Relaxed point defects in Na2Ti3O7 (P21/m)

Each is one defect in a periodic cell, named by the atoms that it adds and removes. Nearby atoms may have rearranged, and its site needn't be the most stable one. Unless it was free, the lattice is the bulk crystal's, which may come from another functional.

One Ti vacancy (Na16O56Ti23, charge -4), loosely relaxed in r2SCAN:
95
Lattice="7.4035 0 8.3622 1.732 7.5696 -8.3762 -1.732 7.5696 8.3762" pbc="T T T"
Na 2.094 8.516 -4.044
O 3.928 6.589 -3.785
O 1.37 6.624 -2.759
O 1.37 10.41 -2.758
Ti 3.417 6.624 -2.123
Ti 3.417 10.409 -2.123
O 3.269 4.778 -1.661
O 3.243 8.517 -1.721
O 5.206 6.632 -1.336
Ti 0.522 2.774 -1.174
Ti 0.397 6.624 -1.225
Ti 0.397 10.41 -1.225
O 0.431 0.947 -0.697
O 0.552 4.755 -0.708
O 0.565 8.517 -0.722
O 0.551 12.277 -0.708
Ti 6.69 6.637 -0.324
O 2.289 2.911 -0.222
O 2.283 6.641 -0.177
O 2.283 10.393 -0.177
O 6.826 8.516 0.078
Ti 2.511 4.702 0.195
Ti 2.507 8.517 0.232
Ti 2.511 12.331 0.195
O 8.615 6.618 0.736
O 4.004 8.516 1.164
O 3.971 4.743 1.259
Ti 8.815 8.516 1.287
O 3.971 12.29 1.26
O 5.91 6.624 1.615
O 5.91 10.409 1.615
O 1.353 4.729 1.834
O 1.42 8.517 1.827
O 1.353 12.304 1.834
Ti 5.708 4.74 2.081
Ti 5.761 8.516 2.08
O 1.103 0.947 2.243
Na 2.642 2.595 2.284
Na 2.642 14.438 2.283
Na 3.234 6.6 2.649
Na 3.235 10.432 2.649
O 7.607 8.516 2.743
O 7.788 4.746 2.763
O 5.065 8.517 3.692
O 5.253 4.848 3.755
O 5.254 12.184 3.755
Na 6.87 2.792 4.212
Na 0.625 4.728 4.182
Na 6.797 6.597 4.186
Na 0.692 8.516 4.157
Na 6.797 10.434 4.187
Na 0.626 12.302 4.182
O 2.196 2.875 4.592
O 2.276 6.352 4.656
O 2.277 10.681 4.656
Na 4.09 0.946 5.569
Na 3.988 4.765 5.575
O -0.297 6.656 5.63
O -0.297 10.379 5.63
Na 3.984 12.269 5.572
Na 4.225 8.516 5.777
O 1.724 8.517 6.239
Ti 1.68 6.669 6.291
Ti 1.68 10.365 6.291
O 6.132 2.901 6.573
O 6.057 6.686 6.557
O 6.057 10.346 6.557
O 6.133 14.131 6.574
O 1.537 4.686 6.716
O 3.475 2.83 7.041
O 3.44 6.619 7.175
Ti -1.209 6.69 7.203
O 3.44 10.414 7.175
Ti 4.958 2.826 8.052
O 0.557 6.553 8.155
Ti 4.904 6.622 8.182
Ti 4.904 10.411 8.181
O 5.145 4.732 8.528
O 5.145 12.3 8.528
O 5.127 8.516 8.601
O 6.883 2.845 9.112
O 6.88 6.628 9.094
O 6.88 10.405 9.093
Ti 7.018 4.723 9.62
Ti 7.018 12.309 9.62
Ti 7.018 8.516 9.657
O 2.213 8.517 10.011
O 4.237 6.593 10.064
O 4.237 10.44 10.064
Ti 3.976 4.723 10.458
Ti 3.836 8.516 10.514
O 6.056 4.716 11.139
O 6.258 8.517 11.218
O 3.766 8.516 12.291
Na 5.138 6.673 12.588

One Ti vacancy (Na16O56Ti23, charge -3, atomic moments summing to 0.8 μB), relaxed in r2SCAN:
95
Lattice="7.4035 0 8.3622 1.732 7.5696 -8.3762 -1.732 7.5696 8.3762" pbc="T T T"
Na 2.099 8.516 -4.059
O 3.947 6.578 -3.772
O 1.38 6.618 -2.767
O 1.381 10.415 -2.767
Ti 3.413 6.615 -2.114
Ti 3.413 10.418 -2.113
O 3.27 4.772 -1.655
O 3.233 8.517 -1.72
O 5.204 6.648 -1.343
Ti 0.528 2.769 -1.157
Ti 0.407 6.611 -1.238
Ti 0.407 10.422 -1.237
O 0.432 0.947 -0.689
O 0.561 4.75 -0.715
O 0.56 8.516 -0.725
O 0.561 12.283 -0.714
Ti 6.689 6.647 -0.343
O 2.306 2.892 -0.207
O 2.283 6.639 -0.177
O 2.283 10.394 -0.176
O 6.83 8.516 0.092
Ti 2.51 4.692 0.197
Ti 2.524 8.516 0.208
Ti 2.51 12.341 0.197
O 8.619 6.614 0.741
O 3.999 8.516 1.164
O 3.966 4.729 1.268
Ti 8.829 8.517 1.287
O 3.966 12.304 1.268
O 5.906 6.615 1.617
O 5.906 10.419 1.616
O 1.347 4.729 1.826
O 1.401 8.517 1.831
O 1.348 12.304 1.826
Ti 5.704 4.738 2.06
Ti 5.773 8.517 2.07
O 1.144 0.947 2.212
Na 2.648 2.641 2.329
Na 2.648 14.392 2.329
Na 3.202 6.625 2.624
Na 3.203 10.407 2.624
O 7.78 4.715 2.749
O 7.623 8.517 2.74
O 5.275 4.808 3.745
O 5.074 8.517 3.679
O 5.275 12.224 3.745
Na 0.625 4.71 4.158
Na 6.773 6.618 4.177
Na 0.526 8.514 4.196
Na 6.775 10.415 4.177
Na 0.625 12.322 4.158
Na 6.846 3.019 4.307
O 2.214 2.885 4.605
O 2.267 6.325 4.635
O 2.268 10.707 4.635
Na 3.905 0.947 5.304
Na 3.911 4.736 5.5
Na 3.911 12.297 5.501
O -0.303 6.652 5.635
O -0.303 10.381 5.634
Na 4.181 8.517 5.731
O 1.718 8.516 6.205
Ti 1.671 6.666 6.259
Ti 1.672 10.367 6.259
O 6.067 6.683 6.536
O 6.067 10.35 6.536
O 6.144 2.915 6.578
O 6.144 14.117 6.579
O 1.538 4.691 6.722
O 3.472 2.815 7.033
O 3.436 6.633 7.144
O 3.436 10.4 7.144
Ti -1.204 6.694 7.22
Ti 4.957 2.816 8.033
Ti 4.91 6.612 8.125
Ti 4.91 10.421 8.125
O 0.574 6.571 8.169
O 5.137 4.737 8.521
O 5.137 12.296 8.521
O 5.115 8.517 8.582
O 6.887 2.849 9.116
O 6.881 6.632 9.067
O 6.88 10.401 9.067
Ti 7.012 4.726 9.61
Ti 7.061 8.517 9.586
Ti 7.012 12.307 9.61
O 4.198 6.636 10.017
O 4.198 10.397 10.017
Ti 3.972 4.725 10.436
Ti 4.114 8.517 10.559
O 2.359 8.517 10.944
O 6.047 4.748 11.125
O 6.151 8.516 11.126
O 4.019 8.516 12.399
Na 5.113 6.445 12.685

One interstitial O atom (Na16O57Ti24, charge -1, atomic moments summing to 0.8 μB), loosely relaxed in r2SCAN:
97
Lattice="7.4035 0 8.3622 1.732 7.5696 -8.3762 -1.732 7.5696 8.3762" pbc="T T T"
Na 2.323 8.494 -4.204
O 3.969 6.588 -3.723
O 1.402 10.386 -2.781
O 1.416 6.62 -2.741
Ti 3.432 6.616 -2.072
Ti 3.391 10.409 -2.133
O 3.25 8.504 -1.668
O 3.211 4.72 -1.647
Ti 0.398 6.599 -1.256
O 5.184 6.57 -1.252
Ti 0.372 10.406 -1.284
Ti 0.375 2.802 -1.196
O 0.551 8.49 -0.764
O 0.548 4.706 -0.714
O 0.546 12.269 -0.691
Ti 6.653 6.571 -0.22
O 2.27 10.403 -0.179
O 2.269 2.822 -0.089
O 2.28 6.617 -0.135
O 6.848 8.49 0.12
Ti 2.493 8.521 0.211
Ti 2.502 12.308 0.208
Ti 2.479 4.714 0.264
O 8.583 6.601 0.701
O 3.953 4.718 1.244
Ti 8.726 8.447 1.232
O 3.938 8.562 1.243
O 4.001 12.256 1.178
O 5.793 6.633 1.602
O 5.918 10.398 1.638
O 1.317 4.754 1.837
O 1.326 8.531 1.801
O 1.453 12.404 1.788
O 1.332 0.886 1.854
Ti 5.71 4.726 2.103
Ti 5.708 8.511 2.077
Na 3.169 6.648 2.611
Na 2.943 10.448 2.557
Na 3.142 14.136 2.62
Na 3.359 2.827 2.714
O 7.71 8.501 2.727
O 7.581 5.167 2.757
O -0.404 10.99 2.923
O 5.103 4.62 3.725
O 5.182 8.482 3.73
O 5.182 12.344 3.703
Na 0.589 4.728 4.148
Na 0.52 8.71 4.092
Na 6.802 10.404 4.146
Na 6.872 2.82 4.188
Na 6.764 6.72 4.235
Na 0.583 12.4 4.298
O 2.206 2.821 4.601
O 2.158 6.735 4.588
O 2.269 10.368 4.681
Na 3.96 8.558 5.586
Na 4.196 4.695 5.74
O -0.357 6.608 5.66
O -0.306 10.354 5.714
Na 4.131 12.266 5.654
Na 4.291 0.902 5.755
Ti 1.602 6.646 6.229
Ti 1.637 10.4 6.301
O 6.06 2.794 6.527
O 6.068 6.575 6.497
O 6.041 10.441 6.465
O 6.055 14.172 6.534
O 1.5 4.731 6.641
O 1.519 8.516 6.757
O 3.43 2.823 7.102
O 3.422 6.602 7.051
Ti -1.366 6.582 7.186
O 3.414 10.431 7.15
O -1.189 8.491 7.691
Ti 4.889 2.815 8.12
Ti 4.875 6.616 8.057
Ti 4.913 10.398 8.086
O 0.566 6.623 8.212
O 5.125 4.713 8.472
O 5.103 8.498 8.46
O 5.161 12.264 8.568
Ti 0.767 8.502 8.658
O 6.86 10.326 8.931
O 6.85 6.603 9.031
O 6.849 2.819 9.08
Ti 6.986 4.714 9.587
Ti 6.997 8.473 9.558
O 2.237 8.512 9.653
Ti 7.034 12.108 9.787
O 4.141 6.605 9.958
O 4.216 10.399 10.044
Ti 3.985 4.73 10.431
Ti 4.029 8.49 10.461
O 5.995 4.73 11.092
O 5.986 8.371 11.051
O 3.496 8.506 12.112
Na 5.102 6.586 12.575

One interstitial Ti atom (Na16O56Ti25, charge +4), relaxed in r2SCAN:
97
Lattice="7.4035 0 8.3622 1.732 7.5696 -8.3762 -1.732 7.5696 8.3762" pbc="T T T"
Na 1.921 4.621 -4.054
Na 1.854 8.506 -3.977
O 4.071 7.113 -3.924
O 1.457 6.593 -2.787
O 1.458 10.422 -2.789
Ti 3.449 6.66 -2.063
Ti 3.446 10.359 -2.06
O 3.251 4.782 -1.743
O 3.209 8.507 -1.677
O 5.19 6.622 -1.355
Ti 0.413 6.616 -1.29
Ti 0.413 10.403 -1.292
Ti 0.419 2.838 -1.229
O 0.554 4.726 -0.739
O 0.545 8.51 -0.741
O 0.556 12.293 -0.741
O 2.342 6.624 -0.262
O 2.345 10.396 -0.267
O 2.327 2.846 -0.186
Ti 6.647 6.619 -0.231
O 6.867 8.509 0.108
Ti 2.498 4.72 0.25
Ti 2.463 8.509 0.233
Ti 2.498 12.3 0.251
O 8.588 6.624 0.714
O 3.978 8.509 1.147
O 3.955 4.794 1.251
Ti 8.776 8.509 1.292
O 3.955 12.225 1.251
O 5.904 6.607 1.611
O 5.905 10.413 1.612
O 1.334 4.772 1.793
O 1.314 8.513 1.812
O 1.334 12.245 1.791
Ti 5.737 8.51 2.033
O 1.337 0.937 2.076
Ti 5.716 4.699 2.056
O 7.692 4.677 2.683
Na 3.265 6.898 2.681
O 7.671 8.507 2.717
Na 3.258 10.104 2.688
Na 2.945 4.216 3.316
Na 2.944 12.783 3.326
Ti 2.874 0.934 3.362
O 5.072 8.51 3.64
O 5.17 4.706 3.711
O 5.172 12.315 3.711
Na 6.712 6.614 4.13
Na 6.714 10.406 4.127
Na 6.779 2.83 4.17
Na 0.465 8.511 4.207
Na 0.194 4.828 4.319
O 2.344 2.323 4.453
O 2.166 6.412 4.54
O 2.168 10.619 4.545
O -0.334 6.677 5.636
O -0.333 10.344 5.64
Na 4.384 8.512 5.761
Na 4.587 0.943 5.93
Na 4.621 4.75 5.873
Na 4.624 12.266 5.871
Ti 1.721 6.545 6.206
Ti 1.719 10.476 6.21
O 6.084 2.795 6.538
O 6.085 6.622 6.481
O 6.085 10.396 6.479
O 6.083 14.222 6.538
O 1.521 4.668 6.624
O 1.582 8.51 6.709
O 3.456 2.826 7.023
O 3.469 6.597 7.032
O 3.468 10.424 7.035
Ti -1.312 6.611 7.145
O -1.095 8.509 7.777
Ti 4.914 2.831 8.146
Ti 4.904 6.621 8.087
Ti 4.902 10.398 8.088
O 0.598 6.604 8.188
O 5.133 4.726 8.458
Ti 0.814 8.51 8.458
O 5.069 8.51 8.48
O 5.134 12.293 8.459
O 6.844 6.637 9.03
O 6.844 10.384 9.027
O 6.855 2.825 9.091
Ti 6.992 4.743 9.579
Ti 6.964 8.51 9.589
Ti 6.992 12.277 9.578
O 4.113 6.649 9.949
O 2.039 8.512 9.85
O 4.112 10.372 9.951
Ti 3.984 4.752 10.433
Ti 3.929 8.509 10.4
O 5.959 4.774 11.059
O 5.857 8.512 11.073
O 3.109 8.506 12.066
Na 5.044 6.623 12.546

One interstitial Ti atom (Na16O56Ti25, charge +3, atomic moments summing to 0.9 μB), loosely relaxed in r2SCAN:
97
Lattice="7.4035 0 8.3622 1.732 7.5696 -8.3762 -1.732 7.5696 8.3762" pbc="T T T"
Na 1.93 4.626 -4.042
Na 1.86 8.507 -3.971
O 4.086 7.106 -3.941
O 1.404 6.582 -2.811
O 1.405 10.434 -2.812
Ti 3.457 6.666 -2.081
Ti 3.456 10.353 -2.079
O 3.238 4.763 -1.735
O 3.165 8.508 -1.713
Ti 0.414 6.615 -1.3
O 5.2 6.633 -1.334
Ti 0.414 10.403 -1.301
Ti 0.421 2.837 -1.233
O 0.549 4.721 -0.738
O 0.535 8.51 -0.744
O 0.549 12.298 -0.739
O 2.322 6.619 -0.262
O 2.325 10.401 -0.264
O 2.331 2.843 -0.184
Ti 6.649 6.618 -0.234
O 6.865 8.509 0.117
Ti 2.497 4.727 0.237
Ti 2.477 8.509 0.196
Ti 2.496 12.293 0.238
O 8.594 6.623 0.715
O 3.983 8.509 1.132
O 3.954 4.79 1.252
Ti 8.777 8.508 1.294
O 3.953 12.23 1.253
O 5.905 6.606 1.625
O 5.906 10.413 1.625
O 1.334 4.774 1.793
O 1.323 8.512 1.806
O 1.334 12.243 1.792
Ti 5.737 8.51 2.027
O 1.339 0.937 2.063
Ti 5.709 4.705 2.057
O 7.698 4.68 2.694
Na 3.257 6.906 2.666
O 7.673 8.507 2.723
Na 3.251 10.101 2.67
Na 2.945 4.221 3.315
Na 2.943 12.779 3.323
Ti 2.888 0.936 3.36
O 5.064 8.51 3.637
O 5.169 4.707 3.717
O 5.171 12.312 3.717
Na 6.709 6.611 4.13
Na 6.715 10.408 4.127
Na 6.781 2.832 4.164
Na 0.468 8.51 4.212
Na 0.201 4.821 4.332
O 2.356 2.333 4.435
O 2.178 6.411 4.542
O 2.18 10.617 4.543
O -0.336 6.679 5.63
O -0.335 10.34 5.633
Na 4.391 8.512 5.767
Na 4.581 0.942 5.935
Na 4.617 4.743 5.884
Na 4.621 12.277 5.883
Ti 1.728 6.541 6.213
Ti 1.727 10.48 6.214
O 6.092 2.793 6.528
O 6.073 6.619 6.485
O 6.073 10.401 6.483
O 6.092 14.226 6.528
O 1.507 4.686 6.636
O 1.576 8.51 6.708
O 3.468 2.816 7.042
O 3.469 6.601 7.044
O 3.468 10.419 7.045
Ti -1.311 6.612 7.142
O -1.094 8.509 7.774
Ti 4.917 2.832 8.143
Ti 4.91 6.622 8.096
Ti 4.91 10.398 8.096
O 0.599 6.606 8.19
O 5.126 4.73 8.469
Ti 0.812 8.51 8.462
O 5.063 8.51 8.487
O 5.127 12.289 8.469
O 6.841 6.634 9.037
O 6.841 10.386 9.035
O 6.861 2.826 9.092
Ti 6.992 4.741 9.585
Ti 6.979 8.51 9.591
Ti 6.992 12.278 9.585
O 2.054 8.51 9.844
O 4.124 6.645 9.966
O 4.125 10.375 9.966
Ti 3.977 4.745 10.433
Ti 3.938 8.509 10.404
O 5.966 4.771 11.07
O 5.877 8.51 11.079
O 3.132 8.508 12.07
Na 5.045 6.621 12.541

O in place of one Na atom (Na15O57Ti24, charge +1), loosely relaxed in r2SCAN:
96
Lattice="7.4035 0 8.3622 1.732 7.5696 -8.3762 -1.732 7.5696 8.3762" pbc="T T T"
O 3.429 6.455 -3.785
O 2.22 7.259 -3.502
O 1.213 6.342 -2.956
O 1.447 10.475 -2.709
Ti 3.377 10.421 -2.138
Ti 3.517 6.667 -1.85
O 3.277 4.76 -1.601
O 5.277 6.634 -1.481
O 3.357 8.543 -1.538
Ti 0.388 2.845 -1.244
Ti 0.403 10.43 -1.244
Ti 0.283 6.641 -1.13
O 0.573 8.5 -0.775
O 0.541 4.759 -0.723
O 0.543 12.317 -0.713
O 2.333 6.643 -0.232
Ti 6.709 6.653 -0.239
O 2.271 2.853 -0.14
O 2.247 10.424 -0.092
O 6.838 8.531 0.068
Ti 2.5 4.716 0.266
Ti 2.503 8.577 0.303
Ti 2.52 12.304 0.26
O 8.553 6.646 0.668
O 3.96 4.729 1.254
O 3.956 8.533 1.289
Ti 8.778 8.539 1.255
O 3.961 12.335 1.293
O 5.874 6.628 1.553
O 5.892 10.428 1.65
O 1.378 0.938 1.8
O 1.338 4.76 1.828
O 1.314 8.472 1.828
O 1.318 12.37 1.837
Ti 5.74 4.729 2.067
Ti 5.757 8.533 2.078
Na 3.015 2.74 2.629
Na 2.824 14.264 2.586
O 7.709 4.722 2.67
Na 3.329 6.628 2.715
O 7.668 8.503 2.663
Na 3.42 10.441 2.792
O 5.213 4.815 3.71
O 5.176 8.494 3.713
O 5.204 12.276 3.758
Na 0.638 4.755 4.147
Na 6.719 6.646 4.149
Na 7.042 10.326 4.117
Na 0.476 12.068 4.105
Na 6.766 2.873 4.203
Na 0.624 8.508 4.167
O 2.167 10.408 4.618
O 2.338 3.073 4.684
O 2.247 6.585 4.651
Na 3.985 4.706 5.568
O -0.31 6.635 5.622
O -0.339 10.435 5.643
Na 4.196 8.501 5.709
Na 4.469 1.066 5.824
Na 4.572 12.239 5.849
Ti 1.648 6.621 6.274
Ti 1.681 10.431 6.275
O 6.058 2.836 6.531
O 6.045 6.655 6.531
O 6.076 10.41 6.523
O 6.1 14.2 6.504
O 1.502 8.531 6.699
O 1.506 4.743 6.768
Ti -1.31 6.637 7.122
O 3.408 6.639 7.142
O 3.449 10.392 7.095
O 3.422 2.897 7.157
O -1.182 8.528 7.661
Ti 4.879 2.879 8.119
Ti 4.845 6.623 8.144
Ti 4.898 10.396 8.116
O 0.54 6.635 8.238
O 5.122 12.309 8.439
O 5.146 4.754 8.527
O 5.139 8.514 8.509
Ti 0.785 8.524 8.584
O 6.877 6.635 9.038
O 6.87 2.846 9.092
O 6.869 10.411 9.062
Ti 6.999 4.711 9.616
O 2.239 8.512 9.616
Ti 6.977 8.547 9.621
Ti 7.013 12.313 9.571
O 4.193 6.638 10.036
O 4.173 10.412 10.002
Ti 3.998 4.747 10.494
Ti 3.967 8.528 10.472
O 6.021 4.75 11.118
O 6.011 8.531 11.118
O 3.462 8.547 12.123
Na 5.121 6.645 12.542

O in place of one Na atom (Na15O57Ti24, charge +3), loosely relaxed in r2SCAN:
96
Lattice="7.4035 0 8.3622 1.732 7.5696 -8.3762 -1.732 7.5696 8.3762" pbc="T T T"
Na 2.221 8.4 -4.182
O 3.881 6.585 -3.748
O 1.397 6.649 -2.703
O 1.555 10.364 -2.723
Ti 3.415 6.61 -2.058
Ti 3.351 10.353 -1.811
O 3.202 4.732 -1.632
O 3.249 8.483 -1.535
O 5.157 6.542 -1.282
Ti 0.42 2.839 -1.212
Ti 0.406 6.614 -1.211
Ti 0.413 10.393 -1.24
O 0.556 4.73 -0.676
O 0.59 12.268 -0.722
O 0.529 8.516 -0.647
Ti 6.66 6.659 -0.358
O 2.31 2.828 -0.084
O 2.248 6.616 -0.1
O 2.353 10.384 -0.137
O 6.883 8.511 0.105
Ti 2.503 4.738 0.268
Ti 2.501 12.325 0.293
Ti 2.497 8.447 0.354
O 3.987 4.771 1.233
Ti 8.762 8.497 1.231
O 3.992 12.298 1.23
O 3.955 8.475 1.319
O 5.932 6.623 1.592
O 5.903 10.382 1.609
O 1.361 12.293 1.832
O 1.35 0.936 1.868
O 1.346 4.674 1.88
O 1.287 8.534 1.912
Ti 5.76 4.769 2.049
Ti 5.785 8.496 2.095
Na 3.13 2.967 2.476
Na 3.066 14.126 2.612
O 7.742 4.704 2.704
O 7.743 8.497 2.724
Na 3.354 10.397 2.743
Na 3.421 6.589 2.802
O 5.195 4.786 3.699
O 5.22 8.479 3.732
O 5.196 12.238 3.708
O 4.528 1.675 4.019
Na 6.87 2.953 4.203
Na 0.481 4.874 4.21
Na 6.819 6.626 4.213
Na 0.628 8.524 4.201
Na 6.806 10.395 4.179
Na 0.583 12.266 4.181
O 2.517 2.328 4.621
O 2.217 6.648 4.647
O 2.197 10.426 4.644
O 3.567 1.461 4.838
Na 4.038 12.346 5.577
Na 4.328 4.725 5.739
O -0.293 6.637 5.655
Na 4.178 8.516 5.704
O -0.312 10.388 5.667
Ti 1.69 6.622 6.289
Ti 1.662 10.413 6.285
O 6.095 2.889 6.532
O 6.065 6.607 6.539
O 6.119 10.38 6.483
O 6.116 14.16 6.504
O 1.515 4.688 6.676
O 1.575 8.514 6.801
O 3.423 2.902 7.068
Ti -1.309 6.613 7.148
O 3.444 6.554 7.12
O 3.465 10.472 7.067
O -1.125 8.509 7.697
Ti 4.932 10.509 8.031
Ti 4.937 2.786 8.072
Ti 4.928 6.522 8.078
O 0.585 6.616 8.264
O 5.144 4.697 8.502
O 5.025 8.515 8.468
O 5.176 12.323 8.473
Ti 0.778 8.517 8.654
O 6.856 10.393 9.037
O 6.853 2.819 9.075
O 6.836 6.638 9.105
O 6.889 14.184 9.06
Ti 7.025 4.708 9.619
Ti 7.025 8.518 9.607
Ti 7.013 12.305 9.589
O 2.217 8.497 9.816
O 4.151 6.631 10.029
O 4.135 10.424 9.951
Ti 4.108 8.53 10.099
Ti 4.022 4.693 10.447
O 5.999 4.727 11.108
O 5.801 8.545 11.074
Na 5.126 6.51 12.57

O in place of one Na atom (Na15O57Ti24, charge -3), relaxed in r2SCAN:
96
Lattice="7.4035 0 8.3622 1.732 7.5696 -8.3762 -1.732 7.5696 8.3762" pbc="T T T"
O 3.978 8.552 -3.52
O 1.535 6.679 -2.676
O 1.524 10.371 -2.665
Ti 3.526 6.972 -2.56
Ti 3.513 10.141 -2.513
O 3.247 4.699 -1.556
O 5.163 6.68 -1.419
Ti 0.367 2.835 -1.261
Ti 0.5 6.63 -1.178
O 3.237 8.534 -1.248
Ti 0.487 10.385 -1.169
O 0.537 4.72 -0.732
O 0.54 12.296 -0.72
O 0.557 8.508 -0.616
Ti 6.561 6.62 -0.329
O 2.233 2.813 -0.152
O 2.15 6.591 0.113
O 6.806 8.512 0.051
O 2.147 10.423 0.141
Ti 2.532 4.737 0.212
Ti 2.525 12.26 0.207
Ti 2.484 8.498 0.366
O 8.537 6.632 0.644
Ti 8.7 8.506 1.204
O 3.947 4.712 1.3
O 3.931 12.327 1.317
O 3.864 8.496 1.532
O 5.857 6.631 1.572
O 5.845 10.392 1.573
O 1.314 0.918 1.752
O 1.283 4.648 1.849
O 1.283 12.404 1.858
O 1.222 8.502 2.024
Ti 5.706 4.742 2.081
Ti 5.683 8.509 2.119
Na 2.981 6.478 2.62
Na 3.004 10.499 2.615
Na 2.8 14.287 2.566
O 7.732 4.758 2.721
O 7.675 8.511 2.654
Na 2.848 2.376 2.827
O 5.29 4.827 3.756
O 5.327 8.517 3.819
O 5.286 12.206 3.76
Na 6.786 2.86 4.139
Na 0.529 4.834 4.168
Na 6.936 6.692 4.2
Na 6.919 10.333 4.21
Na 0.536 12.214 4.193
Na 0.547 8.508 4.273
O 2.336 3.56 4.545
O 2.342 13.513 4.526
O 2.191 6.642 4.678
O 2.194 10.385 4.67
Na 3.985 4.759 5.556
O -0.36 6.591 5.616
Na 4.012 8.509 5.612
O -0.358 10.42 5.613
Na 3.954 12.284 5.554
Na 4.507 0.954 5.761
Ti 1.66 6.572 6.337
Ti 1.655 10.445 6.328
O 6.054 2.805 6.474
O 6.054 14.215 6.476
O 6.156 6.652 6.563
O 6.154 10.367 6.566
O 1.484 8.505 6.716
O 1.513 4.729 6.822
O 3.438 2.803 6.97
Ti -1.363 6.612 7.119
O 3.466 6.649 7.092
O 3.463 10.358 7.089
O -1.211 8.507 7.601
Ti 4.836 2.837 8.057
Ti 4.951 6.617 8.086
Ti 4.939 10.405 8.088
O 0.506 6.627 8.224
O 5.09 4.719 8.462
O 5.116 8.51 8.52
O 5.085 12.304 8.458
Ti 0.745 8.51 8.568
O 6.81 2.815 9.021
O 6.836 6.603 9.108
O 6.836 10.417 9.111
Ti 7.005 4.696 9.592
O 2.201 8.496 9.614
Ti 7.002 12.326 9.598
Ti 6.984 8.508 9.673
O 4.183 6.609 10.015
O 4.181 10.413 10.007
Ti 3.966 8.512 10.427
Ti 3.977 4.714 10.462
O 5.995 4.689 11.092
O 5.95 8.507 11.152
O 3.476 8.543 12.086
Na 5.041 6.603 12.526

O in place of one Na atom (Na15O57Ti24, charge +2, atomic moments summing to 0.9 μB), loosely relaxed in r2SCAN:
96
Lattice="7.4035 0 8.3622 1.732 7.5696 -8.3762 -1.732 7.5696 8.3762" pbc="T T T"
Na 2.244 8.41 -4.166
O 3.869 6.497 -3.744
O 1.379 6.652 -2.696
O 1.542 10.353 -2.733
Ti 3.409 6.596 -2.084
Ti 3.389 10.345 -1.848
O 3.197 4.72 -1.624
O 3.238 8.48 -1.549
O 5.15 6.546 -1.266
Ti 0.428 10.392 -1.253
Ti 0.41 2.84 -1.205
Ti 0.407 6.613 -1.196
O 0.553 4.732 -0.666
O 0.584 12.268 -0.735
O 0.528 8.516 -0.642
Ti 6.649 6.66 -0.362
O 2.351 10.383 -0.154
O 2.304 2.825 -0.087
O 2.242 6.615 -0.083
O 6.892 8.511 0.114
Ti 2.506 4.737 0.272
Ti 2.504 8.452 0.337
Ti 2.509 12.316 0.272
O 3.981 4.76 1.248
Ti 8.766 8.492 1.23
O 3.989 12.296 1.236
O 3.958 8.485 1.315
O 5.93 6.628 1.588
O 5.91 10.384 1.628
O 1.363 12.288 1.817
O 1.359 0.918 1.854
O 1.348 4.672 1.889
O 1.288 8.549 1.907
Ti 5.765 4.778 2.056
Ti 5.787 8.495 2.098
Na 3.103 2.932 2.483
Na 3.048 14.149 2.616
O 7.753 4.705 2.699
O 7.753 8.487 2.728
Na 3.34 10.402 2.737
Na 3.414 6.588 2.795
O 5.217 4.828 3.7
O 5.225 8.471 3.735
O 5.199 12.234 3.717
O 4.576 1.745 3.984
Na 6.864 2.956 4.2
Na 0.496 4.834 4.236
Na 6.821 6.624 4.224
Na 0.615 8.516 4.201
Na 6.826 10.376 4.173
Na 0.587 12.263 4.166
O 2.516 2.386 4.642
O 2.217 6.643 4.644
O 2.188 10.42 4.64
O 3.62 1.493 4.82
O -0.303 6.635 5.64
Na 4.025 12.378 5.57
Na 4.318 4.694 5.729
Na 4.174 8.509 5.701
O -0.323 10.393 5.667
Ti 1.686 6.611 6.285
Ti 1.654 10.407 6.282
O 6.087 2.914 6.544
O 6.12 10.367 6.484
O 6.109 14.158 6.494
O 6.06 6.606 6.555
O 1.506 4.687 6.664
O 1.563 8.51 6.777
O 3.413 2.905 7.142
Ti -1.315 6.615 7.137
O 3.443 6.552 7.126
O 3.464 10.47 7.06
O -1.139 8.51 7.685
Ti 4.934 10.508 8.025
Ti 4.94 2.788 8.09
Ti 4.923 6.528 8.091
O 0.577 6.611 8.246
O 5.148 4.706 8.527
O 5.023 8.518 8.479
O 5.175 12.321 8.465
Ti 0.779 8.511 8.638
O 6.856 10.395 9.036
O 6.865 2.822 9.09
O 6.835 6.64 9.121
O 6.895 14.181 9.056
Ti 7.027 4.71 9.634
Ti 7.02 8.523 9.613
Ti 7.017 12.306 9.577
O 2.226 8.496 9.76
O 4.141 10.429 9.954
O 4.149 6.637 10.055
Ti 4.098 8.542 10.11
Ti 4.02 4.696 10.456
O 6.006 4.724 11.125
O 5.809 8.557 11.084
Na 5.124 6.508 12.567
